Relaxed structures: amorphous SiO2/HfO2 with an oxide layer of 50% Li and 50% Rb

Each slab has the added oxide between SiO2 below and HfO2 above. Learned potentials melted, quenched and relaxed it. DFT then relaxed only its middle, for up to 12 steps.

A slab (Hf24Li4O100Rb4Si24), relaxed in r2SCAN:
156
Lattice="10.5 0 0 0 10.5 0 0 0 28" pbc="T T F"
O 5.556 5.339 5.005
O 2.915 6.08 5.032
O 3.831 10.454 5.044
O 4.749 7.971 5.125
O 6.627 9.704 5.148
O 1.243 9.675 5.279
Si 4.431 6.442 5.51
O 9.223 9.119 5.547
O 7.293 3.114 5.557
Si 5.069 9.499 5.584
O 1.045 4.351 5.666
O 0.517 7.113 5.664
Si 2.395 0.167 5.842
O 1.891 1.73 5.897
Si 1.555 5.878 5.921
O 9.864 2.401 5.968
Si 6.113 4.17 6.003
Si 0.204 8.68 6.055
Si 7.862 9.688 6.225
Si 0.844 2.901 6.402
Si 8.362 2.306 6.534
O 4.822 3.277 6.476
O 8.015 0.734 6.713
O 4.457 6.346 7.124
O 5.171 9.845 7.183
O 6.718 4.893 7.342
O 2.683 10.059 7.329
O 7.599 8.615 7.44
O 1.917 5.953 7.502
O 0.293 8.938 7.662
O 8.348 3.036 8.005
O 0.941 3.118 8.015
Si 4.509 2.993 8.055
Si 3.371 5.82 8.187
Si 4.021 10.445 8.165
O 3.85 1.557 8.254
Si 7.117 3.914 8.586
O 3.652 4.265 8.605
Li 8.7 0.556 8.883
O 5.892 2.913 8.915
O 8.588 6.686 8.885
Si 7.784 8.095 8.949
Si 0.101 8.859 9.312
O 3.769 6.843 9.405
Si 0.268 3.121 9.493
O 8.892 9.213 9.521
O 4.185 9.591 9.514
O 6.327 8.017 9.644
O 9.681 1.857 9.848
O 10.201 4.588 9.778
O 7.614 4.603 9.93
O 0.75 10.286 9.902
O 0.598 7.598 10.036
Si 8.942 5.602 10.051
Si 4.681 8.077 10.083
O 1.338 2.418 10.553
Si 0.375 1.078 10.78
O 8.974 6.285 11.458
O 4.55 8.037 11.638
O 10.473 0.703 12.266
Rb 6.927 0.863 12.316
Rb 1.58 8.086 12.587
Rb 4.899 4.26 12.729
Li 6.022 7.894 12.688
O 6.786 6.212 13.018
Si 8.36 6.303 12.985
O 8.816 7.815 13.455
O 7.302 3.162 13.71
O 9.215 5.057 13.655
Si 10.188 0.831 13.925
O 9.815 2.406 14.116
O 6.536 9.21 14.114
O 8.97 10.29 14.19
Si 8.716 3.642 14.307
O 5.358 1.459 14.455
Si 8.106 8.893 14.505
O 1.03 0.339 14.643
O 3.218 9.247 14.727
Rb 5.093 6.881 15.163
Hf 4.895 10.265 15.354
Hf 6.305 2.751 15.61
O 4.817 4.205 15.611
Si 2.163 10.155 15.677
O 8.35 3.933 15.864
O 8.184 8.182 15.926
O 3.258 0.754 16.147
O 7.542 1.274 16.284
O 1.486 9.36 16.862
O 5.331 9.565 17.111
O 5.298 2.522 17.419
O 10.268 6.157 17.419
O 10.298 2.487 17.461
Hf 4.062 4.339 17.541
O 5.042 6.165 17.573
Hf 9.239 4.329 17.727
O 9.557 9.655 17.714
Hf 8.799 1.029 17.821
Hf 8.864 7.696 17.774
Li 3.509 1.293 18.013
O 2.537 5.626 17.968
O 7.868 5.761 18.183
O 2.696 3.052 18.264
Li 3.531 7.321 18.259
O 7.966 3.009 18.569
O 7.24 8.11 18.853
Hf 0.875 9.567 18.89
O 2.038 0.634 18.997
O 7.262 0.56 19.022
Hf 5.829 9.59 19.043
Hf 1.061 2.369 19.095
Hf 1.042 6.261 19.057
Hf 6.169 6.3 19.115
Hf 6.187 2.354 19.176
O 2.037 7.973 19.161
O 5.188 4.31 19.435
O 10.445 4.341 19.454
O 10.021 7.777 19.515
O 4.806 0.828 19.577
O 10.062 0.879 19.586
O 4.835 7.856 19.613
O 0.812 2.576 21.216
O 6.062 2.576 21.214
O 0.813 6.076 21.218
O 6.063 6.077 21.215
O 0.816 9.57 21.22
O 6.064 9.573 21.216
O 3.535 2.584 21.409
O 8.785 2.575 21.408
O 3.534 6.086 21.411
O 8.786 6.079 21.412
O 3.535 9.581 21.411
O 8.787 9.575 21.411
Hf 4.651 0.832 21.697
Hf 9.901 0.826 21.698
Hf 4.65 4.334 21.697
Hf 9.9 4.327 21.698
Hf 4.653 7.833 21.7
Hf 9.904 7.827 21.703
Hf 2.065 2.582 22.799
Hf 7.313 2.575 22.798
Hf 2.065 6.082 22.803
Hf 7.316 6.076 22.8
Hf 2.068 9.58 22.804
Hf 7.316 9.575 22.8
O 0.769 0.832 23.173
O 3.211 0.833 23.222
O 6.018 0.83 23.172
O 8.46 0.826 23.222
O 0.769 4.332 23.173
O 3.211 4.333 23.224
O 6.019 4.33 23.172
O 8.46 4.324 23.221
O 0.774 7.827 23.179
O 3.217 7.834 23.23
O 6.023 7.827 23.174
O 8.465 7.827 23.228

A slab (Hf24Li4O100Rb4Si24), relaxed in r2SCAN:
156
Lattice="10.5 0 0 0 10.5 0 0 0 28" pbc="T T F"
O 7.792 6.409 5.079
O 9.318 0.576 5.193
O 6.5 4.325 5.232
O 5.131 6.697 5.187
O 0.735 9.336 5.217
O 4.4 3.028 5.269
O 9.634 3.344 5.363
O 7.236 1.981 5.518
O 1.735 3.892 5.455
O 2.828 7.731 5.476
O 10.344 5.91 5.57
Si 6.416 5.857 5.654
Si 5.953 2.95 5.834
O 9.013 8.357 5.833
Si 8.843 1.992 5.853
Si 9.833 9.723 5.929
Si 0.259 4.372 5.974
Si 9.035 6.769 6.035
Si 2.049 9.017 6.074
Si 3.193 3.701 6.183
O 2.794 10.474 6.182
Si 3.943 6.858 6.29
O 3.531 5.275 6.664
O 3.059 2.506 7.305
O 6.294 5.914 7.283
O 9.304 1.963 7.422
O 5.747 2.725 7.423
Si 2.815 0.906 7.534
O 4.352 7.884 7.526
O 9.842 10.011 7.529
O 0.318 4.396 7.601
O 8.743 6.346 7.607
O 1.593 8.544 7.557
O 1.346 0.961 8.225
Si 10.226 0.905 8.256
O 3.918 0.04 8.42
Si 7.461 5.685 8.385
O 7.516 4.09 8.702
Si 4.251 8.95 8.801
Si 6.198 3.128 8.943
Si 1.089 4.91 8.871
O 1.334 6.425 9.101
Si 1.517 8.1 9.104
O 7.104 6.674 9.582
O 5.619 8.861 9.643
O 5.048 4 9.739
O 2.991 8.407 9.704
O 9.786 0.691 9.778
O 6.618 1.869 9.834
O 1.583 3.782 9.797
O 0.305 8.71 9.887
O 8.238 9.067 10.034
Si 6.954 8.155 10.256
Si 9.646 9.728 10.563
Si 4.817 4.13 11.386
Si 6.886 1.91 11.486
Si 1.712 3.463 11.476
O 8.337 2.736 11.606
O 8.31 5.362 11.606
O 3.199 4.233 11.718
O 6.843 7.724 11.834
O 1.782 1.986 11.924
O 0.231 4.176 11.87
O 5.619 2.875 12.018
O 5.586 5.462 11.957
O 9.934 9.878 12.083
O 6.847 0.551 12.239
Si 9.104 4.036 12.198
Li 0.793 0.537 12.344
Si 7.042 6.151 12.305
Li 6.794 9.619 13.367
O 8.879 4.034 13.79
O 7.418 6.226 13.874
Rb 4.41 1.093 14.566
Rb 8.479 1.257 14.714
Si 7.97 4.957 14.847
Rb 0.719 7.101 14.822
Rb 4.616 7.276 14.753
O 6.524 9.454 15.195
O 6.63 4.237 15.318
Li 8.206 8.575 15.333
O 2.753 9.382 15.299
Li 1.068 10.086 15.311
O 9.854 9.427 15.383
O 9.018 5.409 15.95
O 4.623 0.214 17.073
O 1.094 0.251 17.063
O 8.111 0.28 17.144
O 4.48 2.899 17.132
O 4.466 5.418 17.09
O 1.216 5.466 17.115
O 8.104 8.172 17.14
O 1.117 2.983 17.156
O 8.144 3.145 17.248
O 1.089 8.203 17.25
O 4.652 8.178 17.179
Hf 6.348 9.561 17.24
Hf 6.148 4.092 17.341
Hf 2.882 9.486 17.275
Hf 9.868 9.55 17.386
Hf 9.971 4.226 17.478
Hf 2.829 4.272 17.652
O 6.582 5.731 18.413
Hf 4.59 1.51 18.697
Hf 1.113 1.556 18.676
Hf 8.101 1.621 18.692
O 9.732 5.753 18.716
Hf 1.127 6.882 18.701
Hf 4.622 6.877 18.665
Hf 8.107 7.035 18.759
O 2.846 0.451 18.871
O 6.357 0.482 18.879
O 9.859 0.523 18.917
O 2.869 5.694 19.048
O 6.28 3.013 19.1
O 2.898 8.191 19.093
O 6.354 8.219 19.143
O 2.84 2.979 19.185
O 9.907 3.042 19.155
O 9.847 8.259 19.159
O 1.106 1.847 20.825
O 4.604 1.848 20.824
O 8.104 1.848 20.826
O 1.106 7.098 20.816
O 4.607 7.099 20.816
O 8.108 7.099 20.818
O 1.107 4.374 21.014
O 4.603 4.374 21.011
O 8.105 4.375 21.014
O 1.106 9.626 21.014
O 4.611 9.627 21.013
O 8.109 9.628 21.011
Hf 2.854 3.256 21.306
Hf 6.354 3.259 21.304
Hf 9.854 3.259 21.305
Hf 2.858 8.511 21.297
Hf 6.359 8.511 21.297
Hf 9.857 8.51 21.3
Hf 1.107 0.594 22.408
Hf 4.609 0.594 22.407
Hf 8.108 0.595 22.408
Hf 1.107 5.846 22.402
Hf 4.605 5.847 22.4
Hf 8.106 5.847 22.402
O 2.854 1.887 22.782
O 6.351 1.891 22.78
O 9.858 1.889 22.78
O 2.857 4.697 22.831
O 6.354 4.701 22.826
O 9.855 4.699 22.829
O 2.855 7.139 22.769
O 6.356 7.142 22.771
O 9.859 7.14 22.774
O 2.859 9.945 22.827
O 6.361 9.947 22.829
O 9.854 9.946 22.832

A slab (Hf24Li4O100Rb4Si24), relaxed in r2SCAN:
156
Lattice="10.5 0 0 0 10.5 0 0 0 28" pbc="T T F"
O 3.676 7.601 5.038
O 3.082 10.198 5.172
O 2.122 2.226 5.335
O 2.661 4.949 5.328
O 5.307 5.463 5.253
O 0.123 4.007 5.53
O 5.762 9.239 5.545
Si 3.829 6.07 5.635
Si 4.127 9.036 5.717
O 0.396 0.261 5.763
O 7.866 4.524 5.787
O 7.292 7.121 5.778
O 8.358 9.813 5.842
Si 1.979 0.696 5.91
O 8.884 2.026 5.888
Si 1.704 3.715 5.891
Si 6.698 5.622 6.134
Si 9.169 3.607 6.212
Si 7.172 8.71 6.211
Si 9.377 0.523 6.34
O 3.804 6.419 7.218
O 4.008 9.13 7.334
O 2.336 0.606 7.505
O 1.901 3.538 7.494
O 6.119 5.39 7.686
O 9.402 3.874 7.797
O 7.287 8.563 7.845
O 9.405 0.626 7.967
O 8.967 6.445 8.081
Si 3.455 10.267 8.329
Si 4.685 5.792 8.409
Si 9.754 5.168 8.702
O 0.86 5.498 8.754
Si 8.414 7.812 8.755
O 4.608 0.813 8.852
Si 2.06 4.344 8.889
O 3.679 4.62 8.883
O 9.724 8.751 8.971
Si 9.604 10.345 9.361
O 2.843 9.464 9.606
O 4.829 6.686 9.74
O 0.357 0.488 10.13
Li 2.932 7.462 10.057
O 9.213 4.827 10.175
O 7.688 7.491 10.161
Si 4.881 1.227 10.449
O 1.865 3.837 10.411
O 8.316 10.355 10.376
O 6.537 4.902 10.657
O 6.349 1.785 10.782
O 3.807 2.331 10.925
Si 5.262 5.821 11.099
Si 8.046 4.697 11.272
Si 3.179 9.556 11.259
O 4.598 10.37 11.318
Si 3.067 3.621 11.54
O 4.044 4.942 11.582
Si 7.432 7.339 11.737
O 3.159 8.07 11.748
Si 0.574 0.543 11.779
O 8.11 3.31 12.041
Si 8.444 10.106 11.989
O 2.081 10.478 12.012
O 5.885 6.942 12.098
O 8.287 6.032 12.248
Si 6.942 2.151 12.294
O 10.011 9.86 12.283
O 0.241 1.85 12.528
O 7.766 8.696 12.509
O 7.759 0.803 12.789
O 2.485 3.482 13.018
O 5.867 2.604 13.316
Li 0.514 3.286 13.454
Rb 0.636 7.703 13.648
O 2.453 5.947 13.969
Rb 4.267 7.585 14.436
Si 2.54 4.474 14.472
Rb 2.764 1.137 14.643
Li 5.511 3.011 15.001
O 1.127 3.915 15.126
Rb 7.838 6.595 15.113
O 3.924 3.994 15.212
O 0.696 9.839 15.302
Li 9.877 0.609 15.36
O 6.027 2.824 16.906
O 9.421 2.816 16.944
O 9.351 8.092 16.948
O 9.236 0.125 17.035
O 6.104 5.314 17.009
O 9.375 5.318 17.02
O 2.621 8.095 16.961
O 5.985 8.053 16.964
O 5.951 0.028 17.091
O 2.474 2.802 17.103
O 2.473 5.315 17.114
O 2.662 0.07 17.152
Hf 0.824 9.315 17.152
Hf 0.726 3.995 17.257
Hf 4.176 4.016 17.329
Hf 7.737 3.975 17.501
Hf 7.703 9.267 17.525
Hf 4.267 9.259 17.57
Hf 9.511 6.688 18.541
Hf 2.456 1.449 18.606
Hf 5.964 1.439 18.561
Hf 9.483 1.426 18.561
Hf 5.984 6.629 18.573
Hf 2.458 6.686 18.555
O 0.732 7.778 18.658
O 0.677 2.573 18.766
O 4.268 2.55 18.781
O 0.694 0.051 18.915
O 7.712 2.542 18.879
O 4.26 7.793 18.916
O 7.714 7.78 18.881
O 0.686 5.273 18.979
O 4.284 5.277 18.987
O 4.284 0.042 19.107
O 7.698 0.023 19.082
O 7.716 5.255 19.06
O 2.477 1.176 20.709
O 5.978 1.179 20.703
O 9.468 1.178 20.705
O 2.479 6.428 20.713
O 5.982 6.431 20.715
O 9.471 6.429 20.717
O 2.482 3.899 20.902
O 5.979 3.902 20.907
O 9.477 3.903 20.905
O 2.481 9.149 20.904
O 5.983 9.149 20.908
O 9.479 9.149 20.904
Hf 0.73 5.016 21.194
Hf 4.23 5.016 21.195
Hf 7.728 5.019 21.198
Hf 0.729 10.264 21.19
Hf 4.232 10.263 21.188
Hf 7.73 10.265 21.189
Hf 2.48 2.426 22.292
Hf 5.978 2.425 22.291
Hf 9.476 2.428 22.291
Hf 2.481 7.679 22.296
Hf 5.982 7.678 22.301
Hf 9.479 7.679 22.3
O 0.722 1.131 22.661
O 4.232 1.129 22.662
O 7.725 1.132 22.663
O 0.731 3.572 22.714
O 4.227 3.571 22.721
O 7.728 3.574 22.721
O 0.731 6.382 22.668
O 4.23 6.381 22.67
O 7.727 6.382 22.679
O 0.73 8.825 22.719
O 4.231 8.823 22.719
O 7.733 8.827 22.723

A slab (Hf24Li4O100Rb4Si24), relaxed in r2SCAN:
156
Lattice="10.5 0 0 0 10.5 0 0 0 29" pbc="T T F"
O 2.317 4.683 5.397
O 4.77 3.497 5.59
O 10.159 4.002 5.559
O 4.715 6.122 5.668
O 7.372 3.883 5.949
Si 3.841 4.795 5.989
O 1.594 2.268 6.171
Si 1.159 3.825 6.186
O 6.919 7.622 6.201
O 6.469 1.469 6.423
O 2.811 0.039 6.543
Si 6.066 3.047 6.473
Si 8.874 3.632 6.511
O 8.157 9.908 6.544
Si 5.41 7.195 6.677
O 4.389 8.449 6.745
O 8.982 2.022 6.804
O 9.612 7.793 6.958
Si 7.846 0.887 7.1
Si 8.081 8.376 7.085
Si 2.26 1.358 7.32
Si 3.17 9.232 7.436
O 3.602 4.779 7.588
O 1.856 8.238 7.603
O 1.033 4.197 7.772
O 8.996 4.578 7.833
O 5.712 3.369 8.045
O 3.384 2.216 8.132
Si 0.318 7.854 8.079
O 5.585 6.609 8.193
O 1.217 0.791 8.422
Si 4.162 3.597 8.531
O 7.567 8.204 8.644
O 7.768 0.681 8.685
Si 10.361 4.846 8.686
O 3.718 9.927 8.813
O 0.245 6.421 8.852
O 10.392 9.069 9.055
Si 6.292 7.506 9.386
O 5.527 1.096 9.693
Si 0.628 10.394 9.681
Si 7.078 1.432 9.918
O 7.618 2.975 10.009
O 5.564 8.79 10.04
Si 4.759 10.187 10.023
O 4.125 3.849 10.082
O 10.096 4.203 10.13
O 10.055 0.746 10.534
O 6.558 6.487 10.578
O 1.627 9.799 10.811
Si 8.747 3.712 10.922
O 7.567 0.738 11.296
O 4.299 0.003 11.525
Si 4.186 4.046 11.677
O 8.184 4.96 11.722
Si 9.078 1.054 11.803
Rb 9.855 7.16 11.83
O 3.147 5.237 11.94
O 9.275 2.665 12.031
Si 6.763 5.75 12.029
O 5.671 4.503 12.162
O 2.716 7.97 12.285
O 3.802 2.591 12.376
Si 1.897 9.382 12.392
Si 3.951 0.955 12.816
Si 2.721 6.454 13.004
O 2.45 0.291 13.09
O 9.302 0.437 13.213
O 7.002 6.676 13.255
O 0.626 9.056 13.314
O 1.317 5.981 13.546
Rb 1.107 3.01 13.671
O 4.059 6.492 13.949
O 4.816 0.823 14.119
Li 6.873 7.994 14.525
Hf 10.009 9.917 14.77
Rb 5.968 3.287 14.93
O 8.42 8.884 15.253
Li 4.44 9.975 15.415
Si 4.232 7.028 15.481
O 2.783 7.674 15.805
O 5.344 8.207 15.759
Rb 0.305 5.71 15.92
O 10.209 1.002 15.98
O 4.715 5.705 16.323
O 0.19 8.737 16.363
Hf 8.802 8.661 17.284
Hf 1.917 8.564 17.392
O 3.74 9.559 17.414
O 7.157 9.919 17.601
O 7.035 7.037 17.816
O 1.617 0.065 17.938
Hf 0.117 1.34 17.919
O 1.039 3.141 17.865
O 6.492 3.633 17.934
O 1.714 6.661 18.016
Hf 5.506 8.765 17.99
Hf 5.473 5.375 18.144
O 9.588 7.323 18.507
O 9.473 10.028 18.616
Li 5.434 1.957 18.674
O 3.676 1.985 18.833
O 8.893 1.919 18.874
Li 0.181 5.752 18.892
O 4.643 7.183 18.892
O 3.799 4.77 19.027
O 5.139 10.224 19.319
Hf 3.116 0.122 19.377
Hf 2.303 3.312 19.394
O 9.079 4.946 19.396
Hf 7.704 0.076 19.496
Hf 7.805 3.455 19.499
Hf 2.841 6.605 19.606
Hf 8.057 6.715 19.595
O 2.258 8.63 19.633
O 6.582 5.255 20.016
O 7.127 8.621 19.987
O 1.418 1.571 20.056
O 6.677 1.746 20.088
O 1.468 5.132 20.123
O 2.707 3.41 21.685
O 7.958 3.407 21.688
O 2.702 6.918 21.683
O 7.954 6.906 21.687
O 2.709 10.409 21.68
O 7.96 10.402 21.688
O 0.181 3.41 21.876
O 5.434 3.409 21.882
O 0.178 6.911 21.876
O 5.429 6.909 21.879
O 0.183 10.409 21.875
O 5.434 10.408 21.881
Hf 1.299 1.66 22.166
Hf 6.549 1.658 22.174
Hf 1.296 5.162 22.167
Hf 6.546 5.16 22.172
Hf 1.298 8.66 22.164
Hf 6.547 8.658 22.172
Hf 3.962 3.408 23.269
Hf 9.214 3.407 23.269
Hf 3.959 6.91 23.267
Hf 9.212 6.908 23.268
Hf 3.962 10.407 23.266
Hf 9.217 10.406 23.268
O 2.67 1.661 23.637
O 7.923 1.66 23.643
O 2.667 5.164 23.638
O 7.92 5.16 23.642
O 2.669 8.665 23.638
O 7.92 8.658 23.645
O 5.111 1.658 23.695
O 10.363 1.657 23.689
O 5.107 5.159 23.695
O 10.361 5.159 23.692
O 5.11 8.656 23.694
O 10.363 8.659 23.691

A slab (Hf24Li4O100Rb4Si24), relaxed in r2SCAN:
156
Lattice="10.5 0 0 0 10.5 0 0 0 29" pbc="T T F"
O 1.498 8.148 5.493
O 4.139 8.991 5.623
O 9.318 9.075 5.595
O 3.448 6.298 5.913
O 6.758 9.815 5.862
Si 2.994 7.885 6.096
Si 0.307 8.926 6.284
O 0.81 10.486 6.388
Si 5.265 9.789 6.549
Si 8.231 9.89 6.521
O 5.073 0.924 6.723
O 8.931 0.849 6.913
O 4.364 3.748 6.954
O 0.397 2.699 7.165
Si 3.603 5.219 7.174
Si 0.012 1.104 7.276
Si 4.455 2.186 7.56
O 2.082 4.79 7.604
O 2.825 8.132 7.704
O 10.45 8.149 7.703
O 2.952 1.601 7.759
O 5.263 8.869 7.926
O 8.076 9.159 7.954
Si 1.056 3.74 8.274
O 4.382 6.175 8.282
O 8.307 6.559 8.374
Si 9.045 8.014 8.532
Si 4.171 7.804 8.562
O 0.596 0.721 8.774
O 5.297 2.321 8.959
Si 2.056 1.378 9.092
O 6.665 4.502 9.075
O 10.365 4.466 9.081
O 1.764 2.924 9.492
Si 7.6 5.739 9.653
Si 5.649 3.56 9.941
O 3.975 8.14 10.119
O 9.148 8.314 10.111
O 2.851 0.622 10.226
O 4.213 4.058 10.507
Si 10.325 4.86 10.636
O 6.644 6.648 10.604
O 8.762 5.259 10.748
O 0.971 6.028 10.818
O 1.065 8.83 10.769
Li 3.226 5.436 11.32
Si 9.984 9.036 11.309
O 6.242 3.2 11.407
Si 1.183 7.428 11.604
Si 3.863 8.387 11.725
Si 3.06 0.875 11.813
O 0.235 3.755 11.751
Rb 6.716 0.287 11.942
O 9.388 10.274 12.011
O 4.269 1.85 12.136
Si 4.657 3.615 12.231
Si 6.173 6.569 12.203
O 2.69 7.315 12.203
O 3.465 9.854 12.257
O 1.708 1.591 12.432
O 5.052 5.396 12.362
O 5.264 7.975 12.389
O 10.319 7.745 12.451
O 2.849 4.015 12.583
Si 1.467 3.203 12.713
O 7.342 6.581 13.271
Rb 8.008 3.756 13.46
Li 8.938 7.437 13.701
O 5.104 3.369 13.819
O 0.79 3.311 14.208
Rb 0.048 0.343 14.538
O 6.543 0.899 14.825
O 1.184 5.828 14.776
Rb 4.059 6.063 14.841
O 3.338 0.393 14.992
Hf 4.64 1.948 15.1
Si 0.493 4.457 15.339
O 2.001 8.275 15.277
O 9.816 7.764 15.432
Si 0.82 7.224 15.635
O 9.456 4.806 15.67
Li 8.385 6.482 15.992
Si 7.297 1.542 16.101
O 8.69 2.317 16.057
O 3.488 3.185 16.111
Hf 2.933 9.644 16.443
O 6.12 2.666 16.46
O 0.912 3.922 16.849
O 0.992 6.7 17.16
O 1.217 10.267 17.242
O 7.435 0.38 17.297
O 4.335 8.24 17.268
Li 9.359 8.569 17.294
O 4.519 0.302 17.357
O 7.663 5.354 17.438
O 7.518 8.043 17.353
O 4.333 5.404 17.546
Hf 9.26 3.845 17.605
Hf 2.789 3.866 17.815
Hf 5.987 4.18 17.909
Hf 6.006 9.234 17.858
O 9.894 2.118 18.541
O 7.562 3.02 18.629
O 2.268 2.165 18.693
O 4.579 3.046 18.76
Hf 0.849 0.721 18.949
Hf 7.745 6.734 19.006
Hf 4.118 1.161 19.125
Hf 8.079 1.168 19.117
Hf 0.773 6.663 19.122
Hf 4.125 6.801 19.056
O 9.54 7.648 19.05
O 9.69 5.042 19.286
O 2.449 7.744 19.273
O 5.944 7.865 19.348
O 2.487 5.168 19.446
O 6.096 0.132 19.5
O 6.118 5.291 19.582
O 9.554 10.347 19.562
O 2.632 10.38 19.616
O 0.826 1.102 21.199
O 4.311 1.095 21.193
O 7.831 1.097 21.198
O 4.327 6.347 21.197
O 0.827 6.351 21.193
O 7.809 6.35 21.198
O 0.821 3.828 21.396
O 4.32 3.818 21.38
O 7.815 3.824 21.386
O 0.826 9.074 21.386
O 4.324 9.07 21.388
O 7.827 9.074 21.396
Hf 2.574 4.941 21.677
Hf 6.066 4.944 21.681
Hf 9.568 4.939 21.679
Hf 2.575 10.192 21.679
Hf 6.074 10.185 21.677
Hf 9.578 10.193 21.685
Hf 0.822 2.356 22.782
Hf 4.318 2.355 22.774
Hf 7.819 2.358 22.776
Hf 0.826 7.608 22.776
Hf 4.323 7.604 22.78
Hf 7.822 7.603 22.782
O 6.068 1.063 23.141
O 2.575 6.314 23.148
O 9.571 6.314 23.145
O 2.57 1.064 23.154
O 9.576 1.065 23.156
O 2.575 3.506 23.205
O 6.066 3.504 23.205
O 9.564 3.505 23.204
O 6.068 6.312 23.159
O 2.573 8.756 23.206
O 6.072 8.754 23.208
O 9.578 8.754 23.208

A slab (Hf24Li4O100Rb4Si24), relaxed in r2SCAN:
156
Lattice="10.5 0 0 0 10.5 0 0 0 29" pbc="T T F"
O 9.98 6.447 5.487
O 8.835 9.25 5.508
O 1.002 4.284 5.833
O 8.344 1.584 5.914
Si 9.176 7.733 6.125
O 8.813 4.104 6.229
O 4.013 0.08 6.289
O 3.7 4.014 6.251
Si 10.143 5.045 6.327
O 7.734 7.048 6.318
O 5.351 8.254 6.281
Si 8.335 0.041 6.437
O 2.123 1.965 6.354
O 6.27 3.27 6.499
Si 7.845 2.907 6.75
Si 2.203 3.553 6.659
O 1.362 9.98 6.713
O 6.756 10.362 6.776
Si 2.582 0.539 6.941
O 5.545 5.747 6.869
Si 5.262 9.753 6.905
Si 6.294 7.138 6.999
Si 5.084 4.227 7.067
O 10.095 8.07 7.422
O 9.394 0.018 7.692
Si 0.196 9.522 7.778
O 10.331 5.324 7.93
O 1.98 3.914 8.247
O 7.871 2.614 8.365
O 2.798 0.661 8.54
O 6.611 7.559 8.546
O 4.989 9.603 8.492
O 4.756 4.007 8.636
Si 0.583 4.335 8.976
O 10.26 2.956 9.149
O 0.914 9.46 9.226
O 2.704 7.924 9.548
Si 6.065 8.835 9.476
Si 2.511 9.692 9.572
Si 8.734 2.844 9.727
O 7.173 9.997 9.73
O 5.715 1.762 9.878
Si 5.071 3.227 10.011
O 1.135 5.471 10.026
Rb 9.335 7.467 10.385
Si 2.227 6.685 10.485
O 8.267 1.618 10.64
Si 6.835 0.818 10.657
O 8.803 4.2 10.688
O 6.134 4.199 10.784
O 3.696 3.248 10.917
O 3.583 5.879 10.912
O 5.587 8.425 10.96
O 2.969 10.121 10.979
Si 3.489 4.564 11.856
O 1.43 7.085 11.87
Rb 1.557 1.584 11.964
O 6.267 0.505 12.102
Si 6.226 4.905 12.239
Si 9.036 4.175 12.334
O 6.387 6.465 12.268
Li 4.157 9.805 12.255
Si 6.508 8.088 12.362
O 7.991 8.559 12.393
O 2.09 4.625 12.637
O 9.511 2.697 12.715
O 10.068 5.36 12.744
O 4.768 4.534 12.907
O 7.548 4.349 13.006
Si 1.119 5.927 13.043
O 4.036 0.439 13.72
O 5.641 8.617 13.673
Hf 6.114 0.267 14.169
Si 9.341 1.903 14.177
O 0.211 1.067 14.341
O 7.984 1.054 14.343
O 2.837 2.807 14.447
O 1.425 6.475 14.477
Li 3.862 4.435 14.608
Si 3.689 1.502 14.891
Rb 10.217 8.781 14.999
O 5.273 1.825 15.319
O 9.594 3.094 15.255
O 4.305 6.123 15.383
Hf 1.06 2.577 15.682
Hf 5.296 7.869 15.848
Rb 7.184 4.638 15.929
O 2.617 0.9 15.98
O 5.791 9.909 15.971
O 1.39 4.398 16.315
Hf 2.496 6.118 16.564
O 6.888 7.523 16.921
O 3.73 7.962 17.063
O 7.528 2.159 17.323
Li 10.352 5.304 17.324
O 0.824 7.049 17.277
O 0.517 1.62 17.385
O 4.091 2.375 17.512
Hf 5.748 1.076 17.557
O 9.701 9.504 17.843
Hf 9.07 0.901 17.876
Hf 2.512 0.981 18.075
O 3.233 5.154 18.09
O 7.266 10.276 18.331
O 9.13 4.419 18.371
O 4.308 10.412 18.393
O 5.978 4.575 18.605
Hf 7.46 8.334 18.75
O 1.896 9.731 18.767
Hf 0.466 8.235 18.863
Hf 7.58 3.506 19.026
Hf 4.202 3.711 18.997
Hf 3.779 8.564 19.027
Li 0.204 3.313 19.223
O 5.804 2.093 19.429
O 9.145 7.438 19.441
O 5.661 7.746 19.411
O 9.136 1.908 19.494
O 2.348 2.341 19.461
O 2.252 7.355 19.531
O 0.469 3.381 21.108
O 3.967 3.38 21.111
O 7.472 3.384 21.113
O 0.473 8.63 21.12
O 3.982 8.633 21.119
O 7.478 8.635 21.123
O 0.474 0.856 21.302
O 3.973 0.857 21.309
O 7.474 0.861 21.315
O 0.474 6.109 21.306
O 3.973 6.11 21.306
O 7.473 6.111 21.313
Hf 2.223 1.975 21.593
Hf 5.723 1.976 21.599
Hf 9.225 1.976 21.596
Hf 2.224 7.226 21.601
Hf 5.725 7.227 21.605
Hf 9.225 7.229 21.606
Hf 0.471 4.639 22.691
Hf 3.97 4.64 22.692
Hf 7.472 4.641 22.697
Hf 0.476 9.894 22.698
Hf 3.975 9.892 22.7
Hf 7.475 9.893 22.704
O 2.222 0.543 23.124
O 5.722 0.543 23.129
O 9.229 0.544 23.126
O 2.22 3.35 23.061
O 5.721 3.35 23.067
O 9.223 3.352 23.065
O 2.222 5.79 23.122
O 5.719 5.789 23.128
O 9.224 5.791 23.126
O 2.227 8.601 23.07
O 5.725 8.603 23.075
O 9.226 8.602 23.078
